Relaxed crystal structures

Cs4AsI (I41/amd), relaxed in r2SCAN+rVV10:
{"group": "I4_1/amd", "origin": 2, "cell": {"a": 8.807, "c": 17.168}, "sites": [["Cs", "16f", 0.2252, 0, 0], ["As", "4a", 0, 0.75, 0.125], ["I", "4b", 0, 0.25, 0.375]]}

Cs4AsI (P21/m), relaxed in r2SCAN+rVV10:
{"group": "P2_1/m", "cell": {"a": 8.406, "b": 5.938, "c": 11.293, "beta": 88.05}, "sites": [["As", "2e", 0.2488, 0.25, 0.1067], ["I", "2e", 0.7038, 0.25, 0.4135], ["Cs", "2e", 0.1718, 0.25, 0.4048], ["Cs", "2e", 0.6853, 0.25, 0.0746], ["Cs", "2e", 0.027, 0.25, 0.8383], ["Cs", "2e", 0.532, 0.25, 0.7571]]}

Cs4AsI (P4/mmm), relaxed in r2SCAN+rVV10:
{"group": "P4/mmm", "cell": {"a": 6.095, "c": 8.981}, "sites": [["Cs", "4i", 0, 0.5, 0.2254], ["As", "1a", 0, 0, 0], ["I", "1d", 0.5, 0.5, 0.5]]}

Cs4AsI (Pmc21), relaxed in r2SCAN+rVV10:
{"group": "Pmc2_1", "cell": {"a": 5.9, "b": 11.363, "c": 8.735}, "sites": [["As", "2a", 0, 0.844, 0.25], ["I", "2b", 0.5, 0.6312, 0.7829], ["Cs", "2a", 0, 0.146, 0.1695], ["Cs", "2b", 0.5, 0.3011, 0.8556], ["Cs", "2a", 0, 0.5683, 0.0657], ["Cs", "2b", 0.5, 0.9289, 1.002]]}

Cs4AsI (Pmn21), relaxed in r2SCAN+rVV10:
{"group": "Pmn2_1", "cell": {"a": 5.802, "b": 9.209, "c": 11.175}, "sites": [["As", "2a", 0, 0.0062, 0.11], ["I", "2a", 0, 0.4838, 0.3988], ["Cs", "2a", 0, 0.9058, 0.426], ["Cs", "2a", 0, 0.3813, 0.081], ["Cs", "2a", 0, 0.8135, 0.825], ["Cs", "2a", 0, 0.2267, 0.6804]]}

Cs4AsI (P21/m), relaxed in r2SCAN:
{"group": "P2_1/m", "cell": {"a": 9.196, "b": 5.857, "c": 11.534, "beta": 90.27}, "sites": [["As", "2e", 0.2564, 0.25, 0.1143], ["I", "2e", 0.7241, 0.25, 0.4089], ["Cs", "2e", 0.1489, 0.25, 0.3996], ["Cs", "2e", 0.6563, 0.25, 0.0708], ["Cs", "2e", 0.0129, 0.25, 0.8607], ["Cs", "2e", 0.546, 0.25, 0.7338]]}

CsSrAs (P4/nmm), relaxed in r2SCAN:
{"group": "P4/nmm", "origin": 2, "cell": {"a": 5.476, "c": 8.308}, "sites": [["Sr", "2a", 0.75, 0.25, 0], ["Cs", "2c", 0.25, 0.25, 0.6205], ["As", "2c", 0.25, 0.25, 0.1835]]}

Cs2Sr2BiAs (P4mm), relaxed in r2SCAN+rVV10:
{"group": "P4mm", "cell": {"a": 5.572, "c": 8.637}, "sites": [["Sr", "2c", 0.5, 0, 0], ["As", "1a", 0, 0, 0.1689], ["Bi", "1b", 0.5, 0.5, 0.7845], ["Cs", "1a", 0, 0, 0.6045], ["Cs", "1b", 0.5, 0.5, 0.3531]]}

Fr2Sr2BiAs (P4mm), relaxed in r2SCAN+rVV10:
{"group": "P4mm", "cell": {"a": 5.585, "c": 8.756}, "sites": [["Sr", "2c", 0.5, 0, 0], ["As", "1a", 0, 0, 0.1657], ["Bi", "1b", 0.5, 0.5, 0.7876], ["Fr", "1a", 0, 0, 0.6048], ["Fr", "1b", 0.5, 0.5, 0.3535]]}

Fr2Sr2BiAs (P21/m), relaxed in r2SCAN+rVV10:
{"group": "P2_1/m", "cell": {"a": 9.796, "b": 5.622, "c": 9.172, "beta": 86.99}, "sites": [["As", "2e", 0.3204, 0.25, 0.1002], ["Bi", "2e", 0.8081, 0.25, 0.386], ["Sr", "2e", 0.1552, 0.25, 0.4008], ["Sr", "2e", 0.6399, 0.25, 0.0601], ["Fr", "2e", 0.0145, 0.25, 0.8509], ["Fr", "2e", 0.4951, 0.25, 0.6675]]}

Fr2Sr2BiAs (Pmma), relaxed in r2SCAN+rVV10:
{"group": "Pmma", "cell": {"a": 7.965, "b": 7.937, "c": 8.693}, "sites": [["Sr", "4g", 0, 0.2384, 0], ["As", "2e", 0.25, 0, 0.1695], ["Bi", "2f", 0.25, 0.5, 0.7954], ["Fr", "2e", 0.25, 0, 0.6057], ["Fr", "2f", 0.25, 0.5, 0.3548]]}

Fr2Ba2SbAs (Pmma), relaxed in r2SCAN:
{"group": "Pmma", "cell": {"a": 8.34, "b": 8.317, "c": 8.737}, "sites": [["Ba", "4g", 0, 0.2405, 0], ["As", "2e", 0.25, 0, 0.1781], ["Sb", "2f", 0.25, 0.5, 0.7929], ["Fr", "2e", 0.25, 0, 0.603], ["Fr", "2f", 0.25, 0.5, 0.3591]]}
